Relaxed surfaces of Mo4B4AlGa (P2/c)

Miller indices refer to the conventional cell with roughly a = 4.5 Å, b = 11.2 Å, c = 4.5 Å, beta = 91.2°. A slab's termination, or an adsorbate's site, needn't be the most stable one. Unless it was free, the lattice is the bulk crystal's, which may come from another functional.

A (010) slab (2 Al, 8 B, 2 Ga and 8 Mo atoms), relaxed in RPBE:
20
Lattice="4.4801 0 0 -0.0847 4.4852 0 0 0 24.4842" pbc="T T F"
Ga 2.219 1.121 7.161
Al -0.064 3.364 7.315
Mo -0.021 1.121 8.917
Mo 2.177 3.364 8.916
B 2.219 1.121 9.621
B -0.064 3.364 9.634
B 1.124 0.003 10.614
B 3.314 2.24 10.614
Mo 3.358 0.003 11.36
Mo 1.08 2.24 11.36
Mo 3.316 2.245 13.124
Mo 1.037 4.483 13.124
B 1.082 2.246 13.87
B 3.271 4.482 13.87
B -0.021 1.121 14.85
B 2.177 3.364 14.863
Mo 2.219 1.121 15.568
Mo -0.064 3.364 15.567
Al -0.021 1.121 17.169
Ga 2.177 3.364 17.323

A (010) slab with CO added as an adsorbate (4 Al, 16 B, 1 C, 4 Ga, 16 Mo and 1 O atoms), relaxed in RPBE with the first 20 atoms held:
42
Lattice="4.3954 4.4852 0 -4.5648 4.4852 0 0 0 24.4842" pbc="T T F"
Ga -2.346 5.606 5.911
Ga 2.134 5.606 5.911
Al -0.064 3.364 6.065
Al -0.148 7.849 6.065
Mo -0.021 1.121 7.667
Mo -2.304 3.364 7.666
Mo 2.177 3.364 7.666
Mo -0.106 5.606 7.667
B -0.064 3.364 8.384
B -2.346 5.606 8.371
B 2.134 5.606 8.371
B -0.148 7.849 8.384
B -1.166 2.24 9.364
B -3.441 4.488 9.364
B 1.039 4.488 9.364
B -1.251 6.725 9.364
Mo 1.08 2.24 10.11
Mo -1.207 4.488 10.11
Mo 3.273 4.488 10.11
Mo 0.995 6.725 10.11
Mo -1.171 2.228 11.868
Mo -3.456 4.474 11.866
Mo 1.045 4.498 11.875
Mo -1.234 6.738 11.865
B 1.08 2.245 12.603
B -1.21 4.489 12.61
B 3.28 4.483 12.644
B 0.997 6.718 12.635
B -0.025 1.124 13.631
B -2.304 3.36 13.577
B 2.179 3.371 13.621
B -0.103 5.608 13.617
Mo -0.109 3.357 14.301
Mo 2.132 5.569 14.346
Mo -2.346 5.663 14.287
Mo -0.104 7.862 14.337
Ga -2.304 3.291 15.945
Al -0.199 5.544 16.01
Al 0.162 1.154 16.09
Ga 2.094 3.586 16.134
C -2.509 6.122 16.635
O -1.45 5.574 17.365

A (010) slab with CO added as an adsorbate (4 Al, 16 B, 1 C, 4 Ga, 16 Mo and 1 O atoms), relaxed in RPBE with the first 20 atoms held:
42
Lattice="4.3954 4.4852 0 -4.5648 4.4852 0 0 0 24.4842" pbc="T T F"
Ga -2.346 5.606 5.911
Ga 2.134 5.606 5.911
Al -0.064 3.364 6.065
Al -0.148 7.849 6.065
Mo -0.021 1.121 7.667
Mo -2.304 3.364 7.666
Mo 2.177 3.364 7.666
Mo -0.106 5.606 7.667
B -0.064 3.364 8.384
B -2.346 5.606 8.371
B 2.134 5.606 8.371
B -0.148 7.849 8.384
B -1.166 2.24 9.364
B -3.441 4.488 9.364
B 1.039 4.488 9.364
B -1.251 6.725 9.364
Mo 1.08 2.24 10.11
Mo -1.207 4.488 10.11
Mo 3.273 4.488 10.11
Mo 0.995 6.725 10.11
Mo -1.167 2.245 11.875
Mo -3.441 4.483 11.875
Mo 1.038 4.484 11.881
Mo -1.25 6.729 11.881
B 1.081 2.245 12.618
B -1.209 4.482 12.625
B 3.272 4.483 12.618
B 0.997 6.731 12.625
B -0.022 1.121 13.584
B -2.304 3.364 13.606
B 2.176 3.364 13.619
B -0.106 5.607 13.601
Mo -0.067 3.355 14.325
Mo -2.355 5.604 14.326
Mo 2.143 5.61 14.327
Mo -0.145 7.859 14.325
Al -0.021 1.122 15.945
Al -0.106 5.607 15.937
Ga -2.305 3.363 16.028
Ga 2.176 3.367 16.068
C -0.009 1.117 17.975
O -0.005 1.115 19.129

A (010) slab (4 Al, 16 B, 4 Ga and 16 Mo atoms), relaxed in RPBE with the first 20 atoms held:
40
Lattice="4.3954 4.4852 0 -4.5648 4.4852 0 0 0 24.4842" pbc="T T F"
Ga -2.346 5.606 5.911
Ga 2.134 5.606 5.911
Al -0.064 3.364 6.065
Al -0.148 7.849 6.065
Mo -0.021 1.121 7.667
Mo -2.304 3.364 7.666
Mo 2.177 3.364 7.666
Mo -0.106 5.606 7.667
B -0.064 3.364 8.384
B -2.346 5.606 8.371
B 2.134 5.606 8.371
B -0.148 7.849 8.384
B -1.166 2.24 9.364
B -3.441 4.488 9.364
B 1.039 4.488 9.364
B -1.251 6.725 9.364
Mo 1.08 2.24 10.11
Mo -1.207 4.488 10.11
Mo 3.273 4.488 10.11
Mo 0.995 6.725 10.11
Mo -1.167 2.243 11.878
Mo -3.444 4.483 11.878
Mo 1.039 4.486 11.878
Mo -1.248 6.731 11.878
B 1.081 2.246 12.617
B -1.208 4.483 12.617
B 3.272 4.483 12.623
B 0.996 6.731 12.623
B -0.021 1.122 13.601
B -2.304 3.365 13.609
B 2.177 3.365 13.61
B -0.105 5.608 13.602
Mo -0.063 3.365 14.315
Mo -2.346 5.607 14.315
Mo 2.134 5.608 14.326
Mo -0.148 7.851 14.325
Al -0.017 1.128 15.925
Al -0.111 5.604 15.925
Ga -2.301 3.369 16.059
Ga 2.172 3.36 16.067
